Relaxed surfaces of Sn2Al3Nb15 (R32)

Miller indices refer to the conventional cell with roughly a = 7.4 Å, c = 45.3 Å. A slab's termination, or an adsorbate's site, needn't be the most stable one. Unless it was free, the lattice is the bulk crystal's, which may come from another functional.

A (01-12) slab (24 Al, 120 Nb and 16 Sn atoms), relaxed in r2SCAN:
160
Lattice="14.8146 0 0 0 15.6922 0 0 0 27.1242" pbc="T T F"
Nb 13.742 15.075 7.606
Nb 12.397 7.374 7.699
Sn 0.146 2.043 7.805
Sn 7.554 2.108 7.952
Nb 4.755 3.285 8.041
Nb 6.42 10.917 8.022
Nb 12.25 3.149 8.098
Al 10.965 9.773 8.108
Nb 13.644 10.731 8.09
Al 3.508 9.899 8.17
Nb 3.028 1.471 8.405
Nb 10.377 1.385 8.5
Nb 0.76 9.147 8.532
Nb 8.137 9.174 8.479
Nb 2.034 4.171 8.672
Nb 9.525 4.217 8.68
Nb 9.067 11.906 8.683
Nb 1.574 11.986 8.669
Sn 11.203 14.247 8.995
Sn 3.824 14.269 9.038
Nb 2.661 7.381 9.116
Nb 10.036 7.403 9.146
Nb 8.441 15.208 9.059
Nb 1.083 15.283 9.092
Al 7.341 6.467 9.296
Al 14.743 6.491 9.281
Nb 13.015 0.815 9.721
Nb 5.515 0.931 9.677
Nb 4.514 5.639 9.734
Nb 11.989 5.619 9.743
Nb 6.627 13.38 9.673
Nb 13.977 13.388 9.687
Nb 12.892 8.609 9.834
Nb 5.506 8.691 9.759
Nb 13.94 3.878 10.125
Nb 4.69 11.621 10.109
Nb 12.006 11.63 10.075
Nb 6.443 3.869 10.173
Al 11.164 3.022 10.603
Al 3.73 3.056 10.579
Al 7.377 10.805 10.603
Al 14.752 10.805 10.619
Nb 1.017 2.205 10.741
Nb 8.437 2.243 10.815
Nb 2.66 9.991 10.795
Nb 10.082 9.962 10.761
Nb 1.88 5.222 11.015
Nb 9.234 5.155 11.029
Nb 1.866 12.963 10.988
Nb 9.208 13.026 11.001
Nb 10.219 0.379 11.259
Nb 2.899 0.456 11.29
Nb 0.891 8.192 11.409
Nb 8.245 8.236 11.412
Sn 7.389 15.301 11.743
Al 3.662 7.421 11.768
Al 11.03 7.368 11.8
Sn 0.058 15.246 11.767
Nb 6.435 6.543 12.011
Nb 4.597 14.37 12.017
Nb 12.047 14.359 12.007
Nb 13.856 6.514 12.061
Nb 5.558 1.822 12.299
Nb 13.053 1.767 12.3
Nb 5.557 9.51 12.332
Nb 12.922 9.462 12.383
Nb 4.608 4.796 12.63
Nb 6.487 12.604 12.576
Nb 13.868 12.593 12.631
Nb 12.067 4.756 12.672
Al 0.002 3.927 12.907
Al 7.361 3.944 12.937
Sn 3.716 11.698 12.956
Sn 11.099 11.699 12.959
Nb 2.744 3.112 13.225
Nb 10.126 3.12 13.213
Nb 0.889 10.817 13.255
Nb 8.289 10.812 13.254
Nb 1.755 6.098 13.562
Nb 9.138 6.098 13.562
Nb 1.964 13.944 13.562
Nb 9.325 13.944 13.562
Nb 0.889 1.379 13.869
Nb 8.289 1.384 13.871
Nb 2.744 9.084 13.899
Nb 10.126 9.076 13.911
Sn 3.716 0.498 14.169
Sn 11.099 0.497 14.165
Al 0.002 8.269 14.217
Al 7.361 8.252 14.187
Nb 4.608 7.399 14.494
Nb 12.067 7.44 14.452
Nb 6.487 15.284 14.548
Nb 13.868 15.295 14.494
Nb 12.922 2.734 14.741
Nb 5.557 2.686 14.792
Nb 5.558 10.374 14.825
Nb 13.053 10.428 14.824
Nb 6.435 5.653 15.113
Nb 13.856 5.682 15.063
Nb 4.597 13.518 15.107
Nb 12.047 13.529 15.117
Al 11.03 4.828 15.324
Al 3.662 4.775 15.357
Sn 0.058 12.642 15.357
Sn 7.389 12.587 15.381
Nb 0.891 4.004 15.715
Nb 8.245 3.96 15.712
Nb 2.899 11.739 15.834
Nb 10.219 11.816 15.865
Nb 1.88 6.973 16.109
Nb 9.234 7.041 16.096
Nb 1.866 14.925 16.136
Nb 9.208 14.862 16.124
Nb 2.66 2.205 16.329
Nb 8.437 9.953 16.309
Nb 10.082 2.234 16.363
Nb 1.017 9.991 16.384
Al 7.377 1.391 16.522
Al 14.752 1.391 16.506
Al 3.73 9.139 16.545
Al 11.164 9.174 16.522
Nb 4.69 0.575 17.015
Nb 12.006 0.565 17.049
Nb 6.443 8.326 16.951
Nb 13.94 8.318 16.999
Nb 12.892 3.587 17.29
Nb 5.506 3.505 17.365
Nb 4.514 6.557 17.39
Nb 11.989 6.577 17.382
Nb 5.515 11.264 17.447
Nb 13.015 11.381 17.403
Nb 13.977 14.5 17.437
Nb 6.627 14.508 17.452
Al 7.341 5.728 17.828
Al 14.743 5.704 17.843
Nb 2.661 4.815 18.008
Nb 10.036 4.792 17.978
Nb 1.083 12.605 18.032
Nb 8.441 12.68 18.065
Sn 3.824 13.619 18.086
Sn 11.203 13.641 18.129
Nb 9.067 0.289 18.441
Nb 9.525 7.978 18.445
Nb 1.574 0.209 18.455
Nb 2.034 8.025 18.452
Nb 0.76 3.049 18.592
Nb 8.137 3.022 18.645
Nb 10.377 10.811 18.625
Nb 3.028 10.725 18.719
Nb 13.644 1.465 19.034
Al 3.508 2.296 18.954
Al 10.965 2.422 19.016
Nb 12.25 9.046 19.026
Nb 6.42 1.278 19.102
Nb 4.755 8.911 19.083
Sn 7.554 10.087 19.172
Sn 0.146 10.153 19.319
Nb 12.397 4.821 19.426
Nb 13.742 12.813 19.519

A (01-15) slab (24 Al, 120 Nb and 16 Sn atoms), relaxed in r2SCAN:
160
Lattice="7.4073 0 0 0 37.0008 0 0 0 25.345" pbc="T T F"
Nb 2.535 33.826 7.488
Nb 4.809 36.309 7.472
Nb 6.199 22.857 7.636
Nb 5.571 29.536 7.624
Nb 1.311 25.286 7.676
Sn 7.357 35.054 8.421
Sn 3.621 1.85 8.477
Sn 3.716 16.599 8.528
Sn 0.07 20.306 8.556
Al 0 12.887 8.745
Al 3.664 31.367 8.738
Nb 0.726 0.986 8.805
Al 0 5.551 8.77
Al 3.704 9.226 8.75
Nb 2.978 21.207 8.827
Al 3.752 24.044 8.777
Al 0.015 27.693 8.826
Nb 6.474 32.106 8.828
Nb 6.467 2.764 8.857
Nb 4.559 4.704 8.864
Nb 2.809 6.453 8.856
Nb 0.909 8.329 8.886
Nb 6.504 10.109 8.877
Nb 4.623 11.975 8.885
Nb 2.809 13.763 8.911
Nb 0.904 15.663 8.873
Nb 6.551 17.448 8.901
Nb 4.638 19.43 8.911
Nb 4.576 26.903 8.875
Nb 2.854 28.607 8.937
Nb 0.86 30.424 8.937
Nb 4.633 34.087 8.981
Nb 2.662 36.069 8.958
Nb 1.059 23.063 9.107
Nb 6.448 25.003 9.136
Nb 5.507 -0.004 9.921
Nb 1.856 3.752 9.86
Nb 5.569 7.388 9.91
Nb 1.839 11.046 9.917
Nb 5.534 14.672 9.897
Nb 1.884 18.453 9.937
Nb 1.767 33.155 9.941
Nb 5.595 22.175 10.044
Nb 1.908 25.893 10.072
Nb 5.517 29.523 10.072
Nb 1.026 13.771 11.228
Nb 4.706 17.538 11.233
Nb 2.759 0.922 11.335
Nb 4.495 2.818 11.286
Nb 6.395 4.674 11.252
Nb 0.913 6.445 11.303
Nb 2.757 8.311 11.256
Nb 4.656 10.106 11.275
Nb 6.484 11.966 11.276
Nb 2.894 15.621 11.304
Nb 2.708 30.435 11.312
Nb 4.641 32.26 11.327
Nb 6.478 34.14 11.304
Nb 0.836 36.043 11.262
Sn 7.365 1.886 11.431
Al 3.67 5.572 11.358
Al 0.005 9.217 11.356
Al 3.744 12.86 11.388
Nb 6.604 19.377 11.395
Nb 0.939 21.241 11.395
Nb 2.827 23.129 11.441
Nb 6.438 26.798 11.422
Nb 0.903 28.61 11.445
Al 7.369 31.359 11.449
Sn 0.07 16.546 11.471
Sn 3.745 20.308 11.492
Nb 4.623 24.943 11.471
Al 3.688 27.721 11.496
Sn 3.634 35.059 11.477
Al 0.032 24.032 11.56
Nb 1.89 3.725 12.642
Nb 5.557 7.383 12.647
Nb 1.931 10.989 12.637
Nb 5.547 14.71 12.646
Nb 5.434 0 12.665
Nb 1.843 18.513 12.699
Nb 5.635 22.233 12.708
Nb 1.853 25.839 12.698
Nb 5.593 29.497 12.703
Nb 1.73 33.222 12.68
Al 7.392 5.501 13.849
Al 3.735 9.19 13.785
Al 3.666 1.863 13.896
Nb 4.606 4.612 13.9
Nb 2.734 6.425 13.923
Nb 0.92 8.279 13.874
Nb 6.531 10.093 13.904
Nb 4.643 11.981 13.95
Sn 0.041 12.914 13.853
Sn 3.774 16.677 13.874
Sn 3.661 31.336 13.914
Sn 7.337 35.164 13.868
Nb 0.937 0.962 14.018
Nb 6.412 2.787 14.033
Nb 2.9 13.845 13.95
Nb 6.597 17.602 14.041
Al 0.04 20.363 13.956
Al 3.708 24.005 13.989
Nb 4.617 26.777 14.042
Al 7.373 27.65 13.987
Nb 6.463 32.3 14.01
Nb 2.774 36.083 14.04
Nb 1.003 15.684 14.112
Nb 4.729 19.451 14.117
Nb 2.781 21.257 14.069
Nb 0.952 23.116 14.07
Nb 6.461 24.911 14.089
Nb 2.691 28.548 14.093
Nb 0.791 30.404 14.059
Nb 4.54 34.18 14.083
Nb 1.813 3.699 15.273
Nb 5.612 7.329 15.273
Nb 1.892 11.047 15.301
Nb 5.471 0.067 15.404
Nb 5.588 14.769 15.408
Nb 1.83 18.55 15.448
Nb 5.542 22.176 15.428
Nb 1.866 25.835 15.435
Nb 1.803 33.226 15.424
Nb 5.56 29.47 15.485
Nb 2.744 8.22 16.209
Nb 4.763 10.159 16.238
Nb 4.563 2.798 16.408
Nb 6.557 4.615 16.408
Nb 0.934 13.793 16.434
Nb 2.847 15.774 16.444
Nb 6.513 19.46 16.434
Nb 6.365 34.154 16.387
Nb 0.929 36.136 16.364
Nb 2.77 1.116 16.517
Al 3.719 5.529 16.519
Nb 0.872 6.319 16.47
Nb 6.682 12.015 16.517
Nb 4.607 17.559 16.472
Nb 0.919 21.247 16.46
Nb 2.801 23.113 16.468
Nb 4.613 24.893 16.459
Nb 6.512 26.769 16.489
Nb 0.855 28.518 16.481
Nb 2.763 30.458 16.488
Nb 4.43 32.237 16.54
Al 7.367 1.855 16.607
Al 0.048 9.178 16.568
Al 3.704 20.335 16.6
Al 0.001 23.996 16.595
Al 3.704 27.671 16.575
Sn 3.773 12.917 16.789
Sn 0.013 16.624 16.817
Sn 7.325 31.372 16.868
Sn 3.653 35.169 16.924
Nb 1.867 3.686 17.721
Nb 5.015 7.937 17.669
Nb 2.495 10.365 17.709
Nb 1.105 33.914 17.873
Nb 6.239 36.397 17.857
